Relaxed surfaces of HfFeP (P-62m)

Miller indices refer to the conventional cell with roughly a = 6.4 Å, c = 3.5 Å. A slab's termination, or an adsorbate's site, needn't be the most stable one. Unless it was free, the lattice is the bulk crystal's, which may come from another functional.

A (11-21) slab (30 Fe, 30 Hf and 30 P atoms), relaxed in r2SCAN with the first 30 atoms held:
90
Lattice="9.5249 0 0 0 11.1506 0 0 0 25.6888" pbc="T T F"
Hf 0.89 2.259 10.845
Hf 5.653 3.316 10.845
Hf 5.653 7.834 10.845
Hf 0.89 8.892 10.845
P 3.477 1.853 11.068
P 8.239 3.722 11.068
P 8.239 7.428 11.068
P 3.477 9.298 11.068
P 6.947 0 12.247
Fe 9.329 0 12.248
P 2.184 5.575 12.247
Fe 4.566 5.575 12.248
Hf 2.601 0 12.699
Hf 7.363 5.575 12.699
Fe 5.127 1.409 12.856
Fe 0.365 4.166 12.856
Fe 0.365 6.984 12.856
Fe 5.127 9.742 12.856
Hf 7.844 2.259 13.219
Hf 3.081 3.316 13.219
Hf 3.081 7.834 13.219
Hf 7.844 8.892 13.219
P 0.906 1.853 13.442
P 5.668 3.722 13.442
P 5.668 7.428 13.442
P 0.906 9.298 13.442
P 4.376 0 14.621
Fe 6.758 0 14.622
Fe 1.995 5.575 14.622
P 9.138 5.575 14.621
P 2.372 0 7.568
P 7.135 5.575 7.568
Fe 4.654 0 7.763
Fe 9.417 5.575 7.763
Hf 7.659 0 8.118
Hf 2.897 5.575 8.118
Fe 0.586 1.384 8.272
P 5.882 1.906 8.317
P 1.12 3.67 8.317
Fe 5.349 4.191 8.272
Fe 5.349 6.959 8.272
P 1.12 7.481 8.317
P 5.882 9.245 8.317
Fe 0.586 9.767 8.272
Hf 3.307 2.268 8.515
Hf 8.069 3.308 8.515
Hf 8.069 7.843 8.515
Hf 3.307 8.883 8.515
Fe 2.317 0 9.952
P 9.464 0 9.971
P 4.701 5.575 9.971
Fe 7.08 5.575 9.952
Hf 5.164 0 10.289
Hf 0.401 5.575 10.289
Fe 7.643 1.403 10.497
Fe 2.881 4.173 10.497
Fe 2.881 6.978 10.497
Fe 7.643 9.748 10.497
Hf 0.067 0 15.098
Hf 4.829 5.575 15.098
Fe 2.564 1.401 15.259
Fe 7.326 4.174 15.259
Fe 7.326 6.976 15.259
Fe 2.564 9.749 15.259
Hf 5.26 2.249 15.612
Hf 0.497 3.327 15.612
Hf 0.497 7.824 15.612
Hf 5.26 8.902 15.612
P 7.852 1.841 15.792
P 3.089 3.735 15.792
P 3.089 7.416 15.792
P 7.852 9.31 15.792
P 1.871 0 17.134
Fe 4.252 0 17.057
P 6.633 5.575 17.134
Fe 9.015 5.575 17.057
Fe 0.075 1.407 17.405
Fe 4.838 4.169 17.405
Fe 4.838 6.982 17.405
Fe 0.075 9.744 17.405
Hf 7.03 0 17.485
Hf 2.268 5.575 17.485
Hf 2.747 2.34 17.878
Hf 7.51 3.235 17.878
Hf 7.51 7.915 17.878
Hf 2.747 8.811 17.878
P 5.272 1.928 18.289
P 0.509 3.648 18.289
P 0.509 7.503 18.289
P 5.272 9.223 18.289

A (20-21) slab (30 Fe, 30 Hf and 30 P atoms, net moment 0.4 μB), relaxed in r2SCAN with the first 28 atoms held:
90
Lattice="9.5249 0 0 -4.3824 12.1191 0 0 0 25.9197" pbc="T T F"
P 3.097 1.1 11.129
P 0.906 7.16 11.129
Hf 4.792 3.096 11.172
Hf 2.601 9.156 11.172
Fe 7.318 4.331 11.868
Fe 5.127 10.391 11.868
Hf 0.51 4.971 12.535
Hf -1.681 11.03 12.535
P 3.097 4.51 12.581
P 0.906 10.57 12.581
Fe 4.747 0.809 12.948
Fe -0.576 2.343 12.941
P 6.567 2.343 12.94
Hf 5.273 5.944 12.949
Fe 2.556 6.868 12.948
Fe -2.767 8.402 12.941
P 4.376 8.403 12.94
Hf 3.081 12.003 12.949
P 0.526 0.171 13.313
P -1.666 6.23 13.313
Hf 2.221 2.166 13.355
Hf 0.03 8.226 13.355
Fe 4.747 3.401 14.052
Fe 2.556 9.461 14.052
Hf 7.464 4.041 14.719
Hf 5.273 10.101 14.719
P 0.526 3.58 14.765
P -1.666 9.64 14.765
Fe 0.755 12.065 7.755
P 0.891 0.351 8.113
P -1.299 6.383 8.107
Hf 7.833 0.742 8.269
Hf 5.631 6.777 8.271
P -0.164 10.127 8.53
P 2.121 4.18 8.574
Hf 3.006 1.754 8.659
P 5.612 2.114 8.684
Fe 0.32 2.603 8.731
Hf 0.822 7.768 8.659
Fe -1.941 8.602 8.735
Fe 2.211 10.316 8.701
Fe 4.46 4.21 8.763
P 3.432 8.169 8.758
Hf 7.348 4.035 8.974
Hf 5.162 10.107 8.963
Fe -1.843 11.317 9.649
Fe 0.327 5.249 9.697
Hf 3.063 5.92 10.279
Hf 0.883 11.961 10.335
P 5.675 5.42 10.42
P 3.493 11.481 10.425
Fe 5.129 7.797 10.736
Hf 0.514 0.824 10.756
Fe 7.317 1.731 10.752
P -0.428 3.292 10.796
Fe 1.979 3.26 10.798
Hf -1.676 6.877 10.752
Fe -0.2 9.327 10.762
P -2.613 9.355 10.789
Fe 6.39 1.4 15.137
P 4.011 1.453 15.097
Hf 2.702 5.006 15.141
Fe 0.014 5.941 15.095
P 1.835 7.515 15.084
Hf 0.5 11.066 15.139
Fe -2.216 11.989 15.128
Fe 4.194 7.454 15.155
P 5.303 5.279 15.477
P 3.1 11.336 15.473
Hf -0.346 1.249 15.555
Hf -2.533 7.321 15.612
Fe 0.029 8.543 16.212
Fe 2.177 2.473 16.264
Hf 4.882 3.138 16.936
Hf 2.687 9.202 16.932
Fe 3.938 0.429 17.14
Fe 7.019 5.087 17.128
P 5.257 8.81 17.136
P 7.456 2.777 17.219
Hf 0.185 4.14 17.239
Fe 1.71 6.533 17.168
Hf -1.994 10.149 17.235
Fe 4.868 11.195 17.171
P -0.692 6.575 17.311
P 1.621 0.479 17.358
Hf 6.63 0.32 17.613
Hf 4.462 6.359 17.604
P 2.705 4.427 17.786
P 0.512 10.46 17.789
Fe -0.3 1.415 18.127

A (10-11) slab (24 Fe, 24 Hf and 24 P atoms, net moment 0.1 μB), relaxed in r2SCAN with the first 24 atoms held:
72
Lattice="7.3476 0 0 1.6666 11.5674 0 0 0 26.8708" pbc="T T F"
Hf 6.835 1.193 11.674
Hf 3.994 6.976 11.674
Fe 4.147 0.231 11.963
Fe 1.306 6.015 11.963
Hf 6.212 4.479 12.231
Hf 3.372 10.263 12.231
Fe 3.42 4.352 12.691
Fe 7.927 10.136 12.691
P 4.848 2.36 12.944
P 2.007 8.144 12.944
Hf 2.328 1.803 13.439
P 1.165 4.148 13.432
Hf 6.835 7.587 13.439
P 5.672 9.932 13.432
P 0.341 0.149 13.93
P 4.848 5.933 13.93
Fe 6.987 2.48 14.179
Fe 4.147 8.264 14.179
Hf 5.168 0.374 14.64
Hf 2.328 6.158 14.64
Fe 6.987 5.196 14.929
Fe 4.147 10.98 14.929
Hf 4.546 3.661 15.197
Hf 1.705 9.445 15.197
P 8.972 11.491 7.575
Hf 2.742 9.205 7.668
P 8.141 7.585 7.915
P 3.659 1.831 7.959
Fe 3.164 4.113 8.432
Fe 7.458 9.852 8.428
Hf 1.18 1.905 8.714
Hf 5.583 7.721 8.707
Fe 5.711 1.009 8.921
Fe 2.869 6.762 9.086
Hf 5.03 11.076 9.209
Hf 7.86 5.318 9.266
P 6.497 3.182 9.808
Fe 5.008 5.178 9.848
Fe 2.229 10.935 9.795
P 3.684 8.968 9.996
Hf 3.994 2.606 10.481
P 2.787 4.952 10.546
Hf 8.503 8.402 10.47
P 7.306 10.746 10.542
P 2.001 0.944 10.963
P 6.515 6.745 10.957
Fe 1.295 3.277 11.211
Fe 5.799 9.078 11.18
Fe 1.785 3.542 15.656
Fe 6.263 9.309 15.696
P 3.194 1.534 15.925
P 7.703 7.319 15.907
P 6.88 3.369 16.321
P 4.032 9.132 16.333
Hf 0.648 0.975 16.397
Hf 5.194 6.744 16.408
P 7.663 10.888 16.868
Fe 2.533 7.49 17.018
Fe 5.33 1.658 17.081
P 3.195 5.14 17.063
Hf 8.018 5.358 17.631
Fe 2.556 10.208 17.749
Hf 5.173 11.128 17.655
Fe 5.426 4.416 18.002
Hf 2.921 2.774 18.164
Hf 7.495 8.633 18.162
Fe 7.423 2.679 18.428
Fe 4.568 8.35 18.424
P 6.06 6.567 18.918
P 1.466 0.725 18.96
Hf 6.351 0.187 19.213
P 5.216 2.456 19.315

A (11-20) slab (12 Fe, 12 Hf and 12 P atoms, net moment 1.4 μB), relaxed in r2SCAN with the first 13 atoms held:
36
Lattice="3.4993 0 0 0 11.1506 0 0 0 27.0949" pbc="T T F"
P 1.75 1.853 11.528
P 0 5.575 11.518
P 1.75 9.298 11.528
Hf 0 0 12.132
Hf 0 3.316 12.84
Hf 0 7.834 12.84
Fe 1.75 5.575 13.134
Fe 1.75 1.409 13.961
Fe 1.75 9.742 13.961
P 0 0 14.748
P 1.75 3.722 14.758
P 1.75 7.428 14.758
Hf 0 5.575 15.362
Fe 1.75 1.447 7.718
Fe 1.75 9.704 7.718
P 0 0 8.134
P 1.75 3.718 8.287
P 1.75 7.433 8.287
Hf 0 5.575 8.872
Hf 0 2.262 9.604
Hf 0 8.888 9.604
Fe 1.75 0 9.897
Fe 1.75 4.166 10.759
Fe 1.75 6.984 10.759
Hf 0 2.261 16.079
Hf 0 8.889 16.079
Fe 1.75 0 16.415
Fe 1.75 4.159 17.195
Fe 1.75 6.992 17.195
P 0 5.575 17.939
P 1.75 1.901 18.051
P 1.75 9.25 18.051
Hf 0 0 18.518
Hf 0 3.415 19.327
Hf 0 7.735 19.327
Fe 1.75 5.575 19.535
